Relaxed structures from a DFT study of the I2 stacking fault on (0001) in a random wurtzite Ga0.917In0.083N alloy

They can include metastable forms and reference structures, such as a clean host or a free molecule. Learned potentials proposed many of the starting structures, and made any amorphous part.

The alloy (Ga66In6N72), relaxed in r2SCAN:
144
Lattice="9.6413 -5.5664 0 0 11.1328 0 0 1.8555 15.6939" pbc="T T T"
Ga 6.433 -1.861 0.317
Ga 9.64 -1.866 0.33
Ga 4.8 0.911 0.314
Ga 8.041 0.861 0.322
Ga 1.617 0.953 0.326
Ga 3.217 3.714 0.319
Ga 6.394 3.755 0.298
Ga 4.819 6.507 0.331
Ga 8.006 6.536 0.317
Ga 3.24 9.276 0.314
In 9.637 3.74 0.354
Ga 1.64 6.448 0.361
N 6.429 3.874 2.237
N 6.439 -1.863 2.276
N 4.689 0.849 2.263
N 8.165 0.832 2.256
N 1.566 0.91 2.286
N 0.018 3.689 2.293
N 3.22 3.719 2.281
N 1.641 6.472 2.313
N 4.817 6.522 2.292
N 8.033 6.521 2.278
N 3.179 9.251 2.281
N 9.632 3.709 2.477
Ga 9.628 -3.714 2.934
Ga 4.802 -0.989 2.896
Ga 8.055 -0.969 2.944
Ga 3.152 1.864 2.9
In 6.445 1.868 2.907
Ga 1.611 4.626 2.945
Ga 4.806 4.675 2.934
Ga 3.215 7.412 2.943
Ga 6.427 7.424 2.938
Ga 8.026 4.696 2.974
Ga 0.042 7.383 2.966
Ga 1.618 10.211 2.989
N 4.837 -1.077 4.831
N 3.089 1.939 4.838
N 9.602 -3.7 4.892
N 8.024 -0.929 4.906
N 1.587 4.647 4.908
N 4.823 4.629 4.903
N 8.033 4.671 4.922
N 0.025 7.401 4.92
N 3.214 7.383 4.901
N 6.433 7.397 4.902
N 6.557 1.925 5.014
N 1.622 10.217 4.959
Ga 9.627 -1.854 5.54
Ga 1.565 0.975 5.536
Ga 3.192 3.741 5.548
Ga 9.62 3.695 5.523
Ga 4.83 6.481 5.547
Ga 3.234 9.228 5.522
Ga 6.442 -1.895 5.551
In 4.791 0.91 5.572
Ga 8.084 0.914 5.594
Ga 6.451 3.752 5.587
Ga 1.614 6.486 5.559
Ga 8.031 6.501 5.567
N 6.444 -1.869 7.521
N 9.614 -1.834 7.492
N 8.03 0.902 7.549
N 1.604 1.093 7.479
N 9.52 3.634 7.472
N 3.219 3.738 7.521
N 6.425 3.703 7.534
N 1.615 6.499 7.524
N 4.848 6.468 7.511
N 8.038 6.491 7.53
N 3.352 9.221 7.453
N 4.803 0.924 7.691
Ga 1.579 4.634 8.132
Ga 3.252 7.41 8.12
Ga 9.617 -3.664 8.157
Ga 4.859 -0.95 8.208
Ga 8.027 -0.934 8.172
Ga 9.63 1.827 8.171
Ga 3.208 1.909 8.214
Ga 6.438 1.854 8.189
Ga 4.843 4.624 8.151
Ga 8.013 4.634 8.173
Ga 6.431 7.412 8.169
In 1.614 10.214 8.153
N 9.616 -3.698 10.116
N 8.006 -0.926 10.135
N 6.436 1.836 10.141
N 1.473 4.578 10.075
N 4.947 4.559 10.095
N 8.066 4.635 10.144
N 0.009 7.427 10.143
N 6.427 7.413 10.137
N 3.238 7.557 10.054
N 4.823 -0.919 10.163
N 3.198 1.871 10.175
N 1.601 10.234 10.289
Ga 8.022 -2.769 10.775
Ga 3.229 0.013 10.825
Ga 6.422 0 10.791
Ga 9.6 0 10.781
Ga 1.571 2.775 10.784
Ga 4.842 2.752 10.798
Ga 8.019 2.771 10.763
In 3.213 5.564 10.779
Ga 6.463 5.555 10.783
Ga 9.629 5.614 10.795
Ga 1.629 8.354 10.776
Ga 4.841 8.372 10.788
N 8.025 -2.738 12.733
N 7.902 2.708 12.706
N 1.608 2.825 12.743
N 9.635 5.734 12.742
N 1.754 8.249 12.709
N 3.228 -0.004 12.778
N 6.409 -0.015 12.751
N 4.8 2.773 12.769
N 0.001 5.574 12.751
N 6.423 5.56 12.752
N 4.848 8.337 12.752
N 3.233 5.545 12.9
Ga 6.423 -1.849 13.401
Ga 9.637 -1.845 13.399
Ga 4.828 0.922 13.415
Ga 8.009 0.892 13.393
Ga 1.645 0.984 13.382
Ga 3.214 3.695 13.437
Ga 6.393 3.705 13.415
Ga 1.618 6.46 13.442
Ga 4.832 6.502 13.429
Ga 7.996 6.56 13.375
In 0.014 9.266 13.356
Ga 3.256 9.264 13.406
N 1.734 1.006 15.321
N 7.914 6.587 15.308
N 9.638 -1.859 15.365
N 6.405 -1.838 15.363
N 4.844 0.923 15.372
N 8.032 0.887 15.351
N 3.22 3.721 15.391
N 6.432 3.714 15.403
N 1.603 6.469 15.395
N 4.795 6.519 15.378
N 3.21 9.275 15.372
N 0.018 9.139 15.458

The alloy (Ga66In6N72), relaxed in r2SCAN:
144
Lattice="9.6413 -5.5664 0 0 11.1328 0 1.6069 -0.9277 15.6935" pbc="T T T"
Ga 8.006 -4.598 0.316
Ga 3.24 -1.859 0.313
Ga 6.429 -1.86 0.319
Ga 9.641 -1.864 0.326
Ga 4.802 0.908 0.315
Ga 8.037 0.858 0.328
Ga 1.619 0.952 0.328
Ga 3.218 3.717 0.319
Ga 6.396 3.754 0.297
Ga 4.816 6.507 0.331
In 9.64 3.736 0.355
Ga 1.641 6.446 0.36
N 6.429 3.874 2.237
N 8.032 -4.613 2.277
N 6.437 -1.86 2.278
N 9.66 -1.875 2.289
N 4.692 0.847 2.265
N 8.164 0.832 2.261
N 1.566 0.908 2.289
N 3.22 3.72 2.281
N 1.641 6.472 2.311
N 4.816 6.523 2.292
N 3.18 9.251 2.279
N 9.631 3.709 2.478
Ga 6.427 -3.708 2.935
Ga 9.626 -3.711 2.93
Ga 4.799 -0.989 2.901
Ga 8.057 -0.971 2.946
Ga 3.154 1.864 2.898
In 6.444 1.869 2.912
Ga 1.611 4.627 2.945
Ga 4.806 4.677 2.935
Ga 3.213 7.414 2.942
Ga 1.619 -0.925 2.99
Ga 9.685 1.816 2.965
Ga 8.025 4.696 2.975
N 4.832 -1.077 4.839
N 3.091 1.938 4.837
N 9.598 -3.694 4.888
N 8.03 -0.934 4.908
N 9.672 1.834 4.918
N 1.588 4.65 4.908
N 4.822 4.635 4.904
N 8.031 4.672 4.924
N 3.21 7.387 4.897
N 6.434 7.4 4.897
N 1.623 -0.922 4.961
N 6.559 1.927 5.021
Ga 6.442 -1.893 5.548
Ga 1.558 0.972 5.518
Ga 3.192 3.743 5.543
Ga 9.616 3.692 5.522
Ga 4.826 6.494 5.538
Ga 3.234 9.221 5.539
Ga 8.03 -4.629 5.567
Ga 9.637 -1.853 5.553
In 4.793 0.91 5.579
Ga 8.092 0.911 5.585
Ga 6.446 3.756 5.595
Ga 1.617 6.486 5.564
N 8.034 -4.637 7.531
N 3.35 -1.925 7.48
N 6.445 -1.86 7.514
N 9.638 -1.83 7.516
N 8.049 0.893 7.533
N 1.586 1.087 7.45
N 9.507 3.63 7.471
N 3.22 3.739 7.513
N 6.409 3.71 7.549
N 1.621 6.499 7.529
N 4.841 6.499 7.492
N 4.809 0.928 7.703
In 1.603 -0.916 8.136
Ga 4.825 4.666 8.13
Ga 6.428 -3.709 8.162
Ga 9.617 -3.668 8.165
Ga 4.86 -0.95 8.217
Ga 8.033 -0.94 8.164
Ga 6.469 1.846 8.174
Ga 9.636 1.825 8.172
Ga 3.184 1.898 8.179
Ga 1.607 4.644 8.163
Ga 8.004 4.636 8.177
Ga 3.244 7.397 8.164
N 6.425 -3.694 10.127
N 9.611 -3.703 10.131
N 8.029 -0.958 10.118
N 3.074 1.803 10.112
N 6.576 1.78 10.115
N 9.678 1.847 10.144
N 1.606 4.641 10.135
N 8.042 4.637 10.145
N 4.841 4.775 10.061
N 3.21 7.443 10.136
N 4.819 -0.935 10.176
N 1.59 -0.916 10.26
Ga 3.227 5.582 10.743
Ga 9.625 -5.54 10.807
Ga 8.018 -2.787 10.781
Ga 3.203 -0.004 10.814
Ga 6.451 -0.033 10.799
Ga 9.614 -0.019 10.752
Ga 1.558 2.79 10.794
In 4.833 2.783 10.782
Ga 8.086 2.778 10.793
Ga 6.447 5.597 10.775
Ga 4.821 8.342 10.793
Ga 1.615 8.367 10.795
N 8.006 -2.801 12.743
N 9.497 -0.082 12.696
N 3.353 5.476 12.684
N 6.452 5.56 12.743
N 1.612 8.492 12.746
N 9.628 -5.514 12.758
N 3.227 0.045 12.768
N 6.404 -0.01 12.769
N 1.601 2.795 12.76
N 8.037 2.78 12.759
N 4.822 8.335 12.752
N 4.844 2.768 12.903
Ga 8.023 -4.63 13.409
Ga 6.423 -1.866 13.402
Ga 9.604 -1.894 13.393
Ga 3.253 -1.804 13.382
Ga 1.607 0.94 13.407
Ga 4.827 0.919 13.449
Ga 7.997 0.921 13.415
Ga 3.225 3.684 13.431
Ga 6.444 3.725 13.428
Ga 9.615 3.773 13.375
In 1.61 6.464 13.362
Ga 4.856 6.478 13.397
N 3.343 -1.779 15.321
N 9.526 3.801 15.309
N 8.01 -4.621 15.368
N 6.447 -1.863 15.363
N 9.635 -1.897 15.351
N 1.606 0.924 15.371
N 4.831 0.939 15.4
N 8.04 0.929 15.403
N 3.211 3.688 15.387
N 6.405 3.737 15.377
N 4.815 6.489 15.364
N 1.623 6.349 15.463

The alloy (Ga66In6N72), relaxed in r2SCAN:
144
Lattice="9.6413 -5.5664 0 0 11.1328 0 -1.6069 -0.9277 15.6939" pbc="T T T"
Ga 8.006 -4.599 0.318
Ga 3.238 -1.86 0.313
Ga 6.431 -1.863 0.318
Ga 4.8 0.908 0.317
Ga 8.041 0.859 0.324
Ga 1.616 0.952 0.328
Ga -0.002 3.702 0.33
Ga 3.216 3.717 0.318
Ga 6.397 3.757 0.296
Ga 4.818 6.506 0.33
Ga 1.638 6.447 0.361
In -0.002 9.305 0.355
N 6.429 3.877 2.234
N 8.032 -4.612 2.281
N 3.178 -1.882 2.279
N 6.44 -1.862 2.277
N 4.692 0.847 2.267
N 8.166 0.831 2.257
N 1.566 0.908 2.288
N 0.019 3.69 2.293
N 3.219 3.72 2.281
N 1.64 6.473 2.312
N 4.816 6.522 2.289
N -0.009 9.277 2.477
Ga 6.424 -3.709 2.936
Ga 4.8 -0.992 2.898
Ga 8.057 -0.969 2.947
Ga -0.013 1.854 2.935
Ga 3.153 1.864 2.899
In 6.447 1.871 2.905
Ga 1.611 4.627 2.946
Ga 4.806 4.677 2.933
Ga 3.216 7.413 2.94
Ga 1.619 -0.923 2.992
Ga 8.024 4.695 2.975
Ga 0.041 7.384 2.966
N 4.833 -1.085 4.835
N 3.091 1.936 4.838
N 6.426 -3.735 4.898
N 8.029 -0.929 4.911
N -0.037 1.869 4.896
N 4.822 4.633 4.901
N 1.59 4.65 4.91
N 8.027 4.669 4.922
N 0.023 7.404 4.917
N 3.216 7.384 4.895
N 1.624 -0.919 4.963
N 6.563 1.932 5.013
Ga 3.233 -1.914 5.535
Ga 6.445 -1.896 5.549
Ga 1.566 0.972 5.536
Ga 3.197 3.74 5.543
Ga 1.615 6.495 5.55
Ga -0.025 9.264 5.522
Ga 8.024 -4.631 5.553
In 4.802 0.906 5.558
Ga 8.085 0.917 5.596
Ga -0.006 3.716 5.55
Ga 6.441 3.755 5.598
Ga 4.824 6.483 5.552
N 8.021 -4.639 7.505
N 3.347 -1.932 7.474
N 6.455 -1.869 7.517
N 1.607 1.089 7.482
N -0.003 3.739 7.515
N 3.226 3.728 7.512
N 1.613 6.522 7.504
N 4.836 6.471 7.518
N -0.132 9.211 7.469
N 8.035 0.904 7.553
N 6.402 3.71 7.553
N 4.834 0.907 7.671
Ga -0.041 1.888 8.137
Ga 1.615 4.668 8.117
Ga 6.424 -3.717 8.162
Ga 4.861 -0.963 8.197
In 1.61 -0.923 8.159
Ga 8.037 -0.934 8.176
Ga 3.24 1.886 8.184
Ga 6.448 1.857 8.2
Ga 4.816 4.637 8.18
Ga 7.997 4.646 8.16
Ga -0.012 7.405 8.167
Ga 3.239 7.392 8.164
N 6.397 -3.71 10.127
N 4.817 -0.966 10.145
N 8.034 -0.928 10.144
N -0.135 1.798 10.081
N 3.332 1.785 10.124
N 4.819 4.632 10.146
N 8.017 4.652 10.118
N 1.627 4.776 10.051
N 0 7.45 10.138
N 3.214 7.437 10.13
N 6.466 1.853 10.167
N 1.601 -0.92 10.292
Ga 0.014 5.586 10.74
Ga 4.809 -2.796 10.791
Ga 7.988 -2.783 10.784
Ga -0.04 -0.001 10.807
Ga 3.245 -0.025 10.832
Ga 6.404 -0.016 10.765
In 1.597 2.791 10.791
Ga 4.861 2.774 10.795
Ga 8.046 2.822 10.767
Ga 3.231 5.594 10.777
Ga 6.42 5.579 10.773
Ga 1.612 8.337 10.815
N 6.29 -0.077 12.707
N 8.045 2.946 12.72
N 0.143 5.478 12.681
N 3.239 5.556 12.745
N 6.422 5.613 12.732
N 4.797 -2.804 12.75
N 8.031 -2.773 12.753
N -0.003 0.05 12.762
N 3.199 -0.006 12.796
N 4.822 2.778 12.762
N 1.613 8.329 12.77
N 1.624 2.768 12.909
Ga 8.027 -4.623 13.408
Ga 3.214 -1.868 13.412
Ga 6.396 -1.892 13.393
Ga 1.606 0.917 13.447
Ga 4.79 0.925 13.429
In 8.045 0.916 13.351
Ga 0.006 3.688 13.434
Ga 3.228 3.721 13.429
Ga 6.402 3.775 13.366
Ga 1.645 6.474 13.404
Ga 4.816 6.496 13.401
Ga 0.042 9.334 13.38
N 0.128 -1.778 15.319
N 6.313 3.802 15.302
N 8.029 -4.641 15.371
N 3.235 -1.865 15.371
N 6.422 -1.897 15.352
N 1.613 0.938 15.399
N 4.827 0.93 15.413
N -0.006 3.689 15.39
N 3.19 3.736 15.377
N 1.601 6.487 15.37
N 4.798 6.508 15.363
N 8.051 0.788 15.454

The alloy (Ga66In6N72), relaxed in r2SCAN:
144
Lattice="9.6413 -5.5664 0 0 11.1328 0 1.6069 0.9277 15.6935" pbc="T T T"
Ga 6.433 -1.863 0.309
Ga 9.647 -1.864 0.331
Ga 4.803 0.907 0.32
Ga 8.042 0.858 0.32
Ga 1.624 0.954 0.325
Ga 3.217 3.716 0.321
Ga 6.384 3.755 0.287
Ga 4.815 6.502 0.322
Ga 7.998 6.528 0.328
Ga 3.242 9.28 0.313
In 9.637 3.741 0.351
Ga 1.641 6.453 0.362
N 6.425 3.878 2.228
N 6.44 -1.862 2.27
N 9.664 -1.873 2.293
N 4.691 0.847 2.268
N 8.167 0.832 2.253
N 1.571 0.909 2.286
N 3.22 3.72 2.281
N 1.641 6.474 2.313
N 4.816 6.52 2.285
N 8.03 6.518 2.284
N 3.18 9.252 2.277
N 9.631 3.711 2.474
Ga 9.629 -3.713 2.926
Ga 4.802 -0.992 2.898
Ga 8.057 -0.968 2.941
Ga 3.154 1.865 2.902
In 6.448 1.872 2.899
Ga 1.613 4.629 2.949
Ga 4.805 4.678 2.935
Ga 3.216 7.414 2.938
Ga 6.425 7.424 2.933
Ga 9.683 1.818 2.964
Ga 8.023 4.695 2.973
Ga 1.62 10.209 2.988
N 4.834 -1.083 4.834
N 3.09 1.94 4.841
N 9.603 -3.699 4.885
N 8.028 -0.928 4.902
N 9.665 1.836 4.917
N 1.59 4.649 4.914
N 4.82 4.634 4.903
N 8.03 4.672 4.921
N 3.214 7.385 4.895
N 6.433 7.399 4.896
N 6.562 1.931 5.007
N 1.625 10.211 4.958
Ga 6.447 -1.894 5.543
Ga 9.629 -1.855 5.541
Ga 1.562 0.969 5.524
Ga 9.617 3.696 5.519
Ga 4.827 6.49 5.543
Ga 3.234 9.22 5.536
In 4.8 0.909 5.56
Ga 8.084 0.916 5.592
Ga 3.194 3.742 5.555
Ga 6.445 3.755 5.587
Ga 1.614 6.493 5.556
Ga 8.031 6.505 5.562
N 6.458 -1.864 7.507
N 9.619 -1.837 7.497
N 8.028 0.904 7.548
N 1.598 1.078 7.462
N 9.51 3.639 7.465
N 3.222 3.734 7.536
N 6.409 3.712 7.535
N 1.611 6.512 7.517
N 4.844 6.488 7.502
N 8.039 6.5 7.524
N 3.352 9.203 7.477
N 4.823 0.917 7.676
Ga 1.578 4.65 8.121
Ga 9.627 -3.671 8.163
Ga 4.873 -0.958 8.193
Ga 8.032 -0.932 8.178
Ga 9.62 1.835 8.169
Ga 3.21 1.874 8.182
Ga 6.444 1.866 8.195
Ga 8.001 4.642 8.16
Ga 4.84 4.658 8.157
Ga 3.245 7.391 8.16
Ga 6.433 7.425 8.161
In 1.608 10.205 8.156
N 9.643 -3.713 10.129
N 4.85 -0.953 10.139
N 8.015 -0.92 10.144
N 3.2 1.708 10.115
N 9.625 1.876 10.136
N 1.471 4.687 10.052
N 4.939 4.718 10.099
N 8.04 4.659 10.115
N 3.214 7.418 10.129
N 6.435 7.447 10.123
N 6.442 1.874 10.154
N 1.6 10.173 10.288
Ga 1.584 6.491 10.73
Ga 6.439 -1.856 10.794
Ga 9.604 -1.86 10.775
Ga 1.585 0.905 10.82
Ga 4.849 0.902 10.76
Ga 8.037 0.933 10.79
In 3.204 3.717 10.792
Ga 6.46 3.726 10.788
Ga 9.596 3.716 10.789
Ga 4.84 6.53 10.78
Ga 8.024 6.506 10.757
Ga 3.255 9.276 10.785
N 9.638 -1.893 12.742
N 4.866 0.957 12.726
N 9.496 3.782 12.73
N 1.613 6.327 12.671
N 4.806 6.507 12.748
N 7.993 6.522 12.715
N 3.358 9.354 12.721
N 6.453 -1.845 12.754
N 1.604 0.93 12.779
N 8.05 0.933 12.76
N 6.408 3.725 12.758
N 3.217 3.683 12.913
In 1.612 8.335 13.349
Ga 8.03 -2.785 13.394
Ga 9.636 -0.05 13.379
Ga 6.443 0.003 13.392
Ga 3.268 0.05 13.367
Ga 1.59 2.77 13.447
Ga 4.84 2.778 13.431
Ga 7.991 2.785 13.424
Ga 3.226 5.546 13.429
Ga 6.41 5.58 13.383
Ga 9.587 5.614 13.365
Ga 4.865 8.359 13.409
N 9.645 -0.044 15.342
N 3.34 0.078 15.311
N 6.391 5.588 15.343
N 9.517 5.653 15.301
N 8.011 -2.772 15.358
N 6.45 -0.005 15.357
N 1.593 2.774 15.401
N 4.84 2.796 15.388
N 8.036 2.78 15.408
N 3.218 5.553 15.387
N 4.818 8.35 15.372
N 1.624 8.211 15.454

The alloy (Ga66In6N72), relaxed in r2SCAN:
144
Lattice="9.6413 -5.5664 0 0 11.1328 0 -1.6069 0.9277 15.6941" pbc="T T T"
Ga 8.007 -4.603 0.312
Ga 3.237 -1.852 0.313
Ga 6.433 -1.86 0.313
Ga 1.615 0.949 0.331
Ga 4.796 0.914 0.316
Ga 8.044 0.851 0.334
Ga 0.008 3.697 0.317
Ga 3.215 3.72 0.325
Ga 6.388 3.76 0.291
Ga 1.642 6.441 0.348
Ga 4.815 6.515 0.336
In -0.008 9.3 0.352
N 6.426 3.88 2.231
N 8.033 -4.614 2.274
N 6.439 -1.861 2.273
N 4.687 0.85 2.265
N 8.166 0.829 2.264
N 1.566 0.908 2.29
N 0.022 3.69 2.283
N 3.219 3.722 2.284
N 1.64 6.47 2.303
N 4.816 6.525 2.295
N 3.178 9.253 2.277
N -0.012 9.275 2.475
Ga 6.429 -3.708 2.932
Ga 4.8 -0.99 2.895
Ga 8.059 -0.972 2.944
Ga -0.014 1.854 2.927
Ga 3.152 1.866 2.901
In 6.445 1.872 2.9
Ga 1.61 4.628 2.946
Ga 4.805 4.679 2.937
Ga 3.211 7.414 2.937
Ga 1.617 -0.925 2.989
Ga 8.024 4.697 2.972
Ga 0.043 7.381 2.964
N 4.834 -1.082 4.83
N 3.093 1.941 4.84
N 8.029 -0.931 4.906
N -0.039 1.869 4.885
N 1.588 4.65 4.91
N 4.82 4.633 4.907
N 8.031 4.673 4.92
N 0.025 7.401 4.917
N 3.211 7.385 4.892
N 6.436 7.397 4.895
N 1.626 -0.921 4.959
N 6.561 1.93 5.009
Ga 6.444 -1.896 5.543
Ga 1.563 0.972 5.522
Ga -0.008 3.711 5.544
Ga 4.827 6.492 5.539
Ga 3.237 9.219 5.532
Ga -0.024 9.261 5.517
Ga 8.033 -4.629 5.565
In 4.799 0.906 5.563
Ga 8.084 0.915 5.592
Ga 3.191 3.743 5.554
Ga 6.447 3.755 5.589
Ga 1.614 6.492 5.557
N 8.045 -4.637 7.528
N 3.358 -1.932 7.471
N 6.45 -1.87 7.506
N 8.027 0.9 7.55
N 1.603 1.086 7.458
N -0.012 3.73 7.501
N 3.215 3.739 7.535
N 6.413 3.711 7.54
N 1.611 6.513 7.516
N 4.844 6.493 7.497
N -0.128 9.204 7.464
N 4.821 0.91 7.68
In 1.618 -0.923 8.134
Ga 1.578 4.662 8.143
Ga 4.834 4.662 8.139
Ga 6.437 -3.714 8.162
Ga 4.868 -0.964 8.21
Ga 8.03 -0.945 8.162
Ga -0.009 1.896 8.165
Ga 3.214 1.881 8.182
Ga 6.44 1.86 8.194
Ga 8.01 4.637 8.17
Ga -0.02 7.402 8.168
Ga 3.242 7.394 8.16
N 6.447 -3.704 10.125
N 8.01 -0.955 10.114
N 3.214 1.729 10.115
N 0.011 1.855 10.131
N 8.061 4.644 10.136
N 1.47 4.72 10.087
N 4.928 4.73 10.07
N -0.022 7.445 10.134
N 3.206 7.426 10.126
N 4.838 -0.965 10.167
N 6.436 1.864 10.158
N 1.627 -0.935 10.254
Ga 8.034 0.89 10.742
Ga 8.044 -4.638 10.769
Ga 3.231 -1.866 10.818
Ga 6.436 -1.877 10.793
Ga 1.604 0.919 10.81
Ga 4.84 0.897 10.78
Ga -0.037 3.709 10.778
In 3.209 3.733 10.8
Ga 6.438 3.734 10.751
Ga 1.577 6.534 10.773
Ga 4.832 6.536 10.762
Ga 0.015 9.288 10.784
N 8.035 0.752 12.679
N 0.004 3.679 12.746
N 6.289 3.788 12.699
N 1.59 6.508 12.744
N 4.778 6.527 12.72
N 8.037 6.487 12.738
N 0.116 9.353 12.724
N 6.425 -1.898 12.753
N 3.238 -1.847 12.774
N 4.834 0.934 12.759
N 1.642 0.967 12.759
N 3.192 3.733 12.924
Ga 6.38 5.616 13.348
Ga 8.036 -2.799 13.399
Ga 6.417 -0.055 13.384
Ga 0.042 0.045 13.373
Ga 3.226 0.008 13.399
Ga 1.592 2.787 13.446
Ga 4.798 2.783 13.448
In 8.025 2.755 13.355
Ga 0.013 5.522 13.388
Ga 3.195 5.608 13.424
Ga 1.638 8.362 13.406
Ga 4.817 8.351 13.407
N 6.43 -0.045 15.345
N 0.12 0.075 15.316
N 6.309 5.652 15.289
N 4.8 -2.769 15.367
N 8.034 -2.793 15.364
N 3.235 -0.001 15.363
N 1.603 2.801 15.398
N 4.835 2.779 15.429
N 0.007 5.537 15.356
N 3.179 5.606 15.375
N 1.602 8.352 15.371
N 8.049 2.637 15.458

The alloy (Ga66In6N72), relaxed in r2SCAN:
144
Lattice="9.6413 -5.5664 0 0 11.1328 0 0 -1.8555 15.6942" pbc="T T T"
Ga 8.002 -4.604 0.313
Ga 6.433 -1.863 0.313
Ga 9.64 -1.871 0.336
Ga 3.241 -1.844 0.326
Ga 4.799 0.917 0.306
Ga 8.042 0.857 0.316
Ga 1.622 0.956 0.316
Ga 3.215 3.716 0.325
In 9.639 3.737 0.35
Ga 6.392 3.751 0.3
Ga 4.815 6.505 0.326
Ga 1.64 6.447 0.357
N 6.427 3.874 2.237
N 8.032 -4.615 2.275
N 3.18 -1.878 2.285
N 6.44 -1.862 2.273
N 8.166 0.831 2.251
N 1.569 0.91 2.28
N 4.688 0.85 2.257
N 0.018 3.689 2.297
N 3.219 3.719 2.284
N 1.64 6.471 2.31
N 4.817 6.52 2.288
N 9.632 3.708 2.472
Ga 6.427 -3.709 2.932
Ga 9.628 -3.715 2.928
Ga 4.802 -0.988 2.896
Ga 8.056 -0.969 2.944
Ga 3.153 1.865 2.9
In 6.446 1.867 2.902
Ga 1.61 4.627 2.949
Ga 4.805 4.676 2.936
Ga 3.214 7.414 2.937
Ga 1.618 -0.922 2.986
Ga 8.026 4.694 2.971
Ga 0.041 7.382 2.963
N 4.836 -1.081 4.831
N 3.09 1.941 4.839
N 6.435 -3.734 4.894
N 9.602 -3.699 4.888
N 8.028 -0.928 4.906
N 1.588 4.65 4.914
N 4.819 4.633 4.905
N 8.031 4.672 4.918
N 0.024 7.401 4.916
N 3.213 7.386 4.894
N 1.624 -0.921 4.955
N 6.559 1.93 5.01
Ga 3.235 -1.91 5.531
Ga 6.446 -1.895 5.546
Ga 9.631 -1.855 5.546
Ga 1.563 0.968 5.522
Ga 9.618 3.695 5.517
Ga 4.829 6.491 5.539
Ga 8.031 -4.631 5.562
In 4.796 0.907 5.561
Ga 8.083 0.916 5.594
Ga 3.192 3.742 5.557
Ga 6.446 3.757 5.586
Ga 1.615 6.493 5.556
N 8.039 -4.641 7.524
N 3.354 -1.925 7.47
N 6.454 -1.866 7.512
N 9.624 -1.836 7.506
N 1.601 1.074 7.456
N 9.513 3.637 7.462
N 3.217 3.737 7.54
N 6.412 3.715 7.534
N 1.613 6.517 7.517
N 4.852 6.491 7.497
N 8.024 0.905 7.551
N 4.814 0.912 7.676
Ga 1.579 4.663 8.136
Ga 4.838 4.662 8.148
Ga 3.255 7.397 8.149
Ga 6.441 -3.71 8.168
Ga 9.629 -3.681 8.152
Ga 4.869 -0.96 8.206
In 1.611 -0.93 8.155
Ga 8.029 -0.933 8.175
Ga 9.62 1.836 8.169
Ga 3.205 1.875 8.186
Ga 6.43 1.867 8.184
Ga 8.009 4.634 8.169
N 6.458 -3.691 10.134
N 8.012 -0.921 10.141
N 3.191 1.717 10.121
N 0.006 1.831 10.109
N 6.408 1.878 10.136
N 9.621 1.873 10.136
N 8.059 4.638 10.133
N 1.468 4.722 10.079
N 4.936 4.728 10.086
N 3.241 7.432 10.108
N 4.843 -0.957 10.161
N 1.608 -0.962 10.282
Ga 9.604 -1.885 10.737
Ga 1.613 6.548 10.734
Ga 8.043 -4.649 10.771
Ga 3.244 -1.865 10.81
Ga 6.441 -1.858 10.803
Ga 1.584 0.897 10.824
Ga 4.828 0.9 10.777
Ga 8.003 0.944 10.753
In 3.202 3.73 10.789
Ga 6.449 3.729 10.768
Ga 9.628 3.699 10.817
Ga 4.854 6.535 10.777
N 8.03 -4.679 12.738
N 7.904 1.001 12.701
N 0.002 3.539 12.678
N 6.383 3.738 12.725
N 4.842 6.513 12.745
N 1.743 6.582 12.683
N 6.447 -1.852 12.769
N 3.266 -1.832 12.757
N 1.604 0.904 12.781
N 4.803 0.942 12.753
N 9.632 3.696 12.776
N 3.192 3.726 12.912
In 0.011 5.549 13.337
Ga 9.634 -5.582 13.41
Ga 4.842 -2.778 13.408
Ga 8.028 -2.839 13.386
Ga 3.22 0.008 13.402
Ga 6.393 0.007 13.411
Ga 1.6 2.736 13.442
Ga 4.814 2.788 13.421
Ga 7.98 2.826 13.366
Ga 3.25 5.602 13.431
Ga 6.419 5.567 13.39
Ga 1.657 8.399 13.371
N 8.036 -2.829 15.347
N 1.733 -2.706 15.314
N 7.913 2.866 15.302
N 9.635 -5.573 15.372
N 4.845 -2.785 15.367
N 3.223 0.023 15.365
N 6.434 0.001 15.4
N 1.6 2.753 15.396
N 4.795 2.799 15.373
N 0.019 5.425 15.445
N 3.209 5.584 15.39
N 6.404 5.58 15.355
